Relaxed structures: Cmcm Fe3Al2Si4(010) on P63/mmc Ru(10-11)

3 cells of Fe3Al2Si4(010) on 8 of Ru(10-11), with [001] along [10-1-2]; the film is strained by −0.6% and −2.3% in the plane and +1.0% along its normal. The learned potential PET-MAD placed the film on the substrate, for up to three pairs of terminations. DFT then relaxed up to 6 Å on each side of the interface, with the rest of the substrate held and the rest of the film rigid, and the same atoms of each slab alone.

The strained slab of Cmcm Fe3Al2Si4(010) alone (24 Al, 36 Fe and 48 Si atoms), relaxed in r2SCAN+rVV10:
108
Lattice="0 9.7305 0 -10.7966 0 0 0 0 25.6" pbc="T T F"
Al -10.348 6.621 6.8
Al -6.749 6.621 6.8
Al -3.15 6.621 6.8
Al -10.348 9.304 6.799
Al -6.749 9.304 6.799
Al -3.15 9.303 6.8
Fe -10.348 1.847 7.897
Fe -6.749 1.847 7.897
Fe -3.151 1.847 7.897
Fe -10.348 4.347 7.897
Fe -6.749 4.347 7.897
Fe -3.151 4.347 7.897
Fe -8.549 7.963 7.862
Fe -4.95 7.963 7.862
Fe -1.351 7.963 7.862
Si -8.549 0.528 8.204
Si -4.95 0.528 8.204
Si -1.351 0.528 8.204
Si -8.549 5.667 8.204
Si -4.95 5.667 8.204
Si -1.351 5.666 8.204
Si -8.549 3.097 8.672
Si -4.95 3.097 8.672
Si -1.351 3.097 8.671
Si -10.348 7.963 9.223
Si -6.749 7.962 9.223
Si -3.15 7.962 9.223
Si -10.348 0.817 9.897
Si -6.749 0.817 9.897
Si -3.15 0.817 9.897
Si -10.348 5.378 9.897
Si -6.749 5.378 9.898
Si -3.15 5.378 9.897
Fe -10.348 3.097 10.326
Fe -6.749 3.097 10.326
Fe -3.15 3.097 10.326
Fe -8.549 6.748 10.312
Fe -4.95 6.748 10.312
Fe -1.351 6.748 10.311
Fe -8.549 9.177 10.312
Fe -4.95 9.177 10.311
Fe -1.351 9.177 10.311
Al -8.549 1.732 11.402
Al -4.95 1.732 11.402
Al -1.351 1.732 11.402
Al -8.549 4.462 11.402
Al -4.95 4.462 11.402
Al -1.351 4.462 11.402
Si -10.348 7.962 11.583
Si -6.749 7.962 11.583
Si -3.15 7.962 11.583
Si -10.348 3.097 12.701
Si -6.749 3.097 12.701
Si -3.15 3.097 12.701
Al -8.549 6.593 12.846
Al -4.95 6.593 12.846
Al -1.351 6.593 12.846
Al -8.549 9.332 12.846
Al -4.95 9.332 12.846
Al -1.351 9.332 12.846
Fe -8.55 1.891 13.94
Fe -4.951 1.891 13.94
Fe -1.352 1.891 13.94
Fe -8.55 4.303 13.939
Fe -4.951 4.303 13.939
Fe -1.352 4.303 13.939
Fe -10.348 7.963 13.893
Fe -6.749 7.963 13.893
Fe -3.15 7.963 13.893
Si -10.348 0.533 14.327
Si -6.75 0.533 14.327
Si -3.151 0.533 14.327
Si -10.348 5.659 14.326
Si -6.75 5.659 14.326
Si -3.151 5.659 14.326
Si -10.35 3.098 15.073
Si -6.751 3.098 15.073
Si -3.152 3.098 15.073
Si -8.549 7.965 15.25
Si -4.95 7.965 15.25
Si -1.351 7.965 15.25
Si -8.55 0.81 16.035
Si -4.951 0.81 16.035
Si -1.352 0.81 16.035
Si -8.552 5.384 16.033
Si -4.953 5.384 16.033
Si -1.354 5.384 16.033
Fe -10.351 6.769 16.34
Fe -6.752 6.769 16.34
Fe -3.153 6.769 16.34
Fe -10.35 9.159 16.345
Fe -6.751 9.159 16.345
Fe -3.152 9.159 16.345
Fe -8.552 3.097 16.396
Fe -4.953 3.097 16.396
Fe -1.354 3.097 16.396
Al -10.35 1.64 17.618
Al -6.752 1.64 17.618
Al -3.153 1.64 17.618
Al -10.351 4.549 17.613
Al -6.752 4.549 17.613
Al -3.154 4.549 17.613
Si -8.549 7.963 17.577
Si -4.95 7.963 17.577
Si -1.351 7.963 17.577
Si -8.548 3.092 18.743
Si -4.949 3.092 18.743
Si -1.35 3.092 18.743
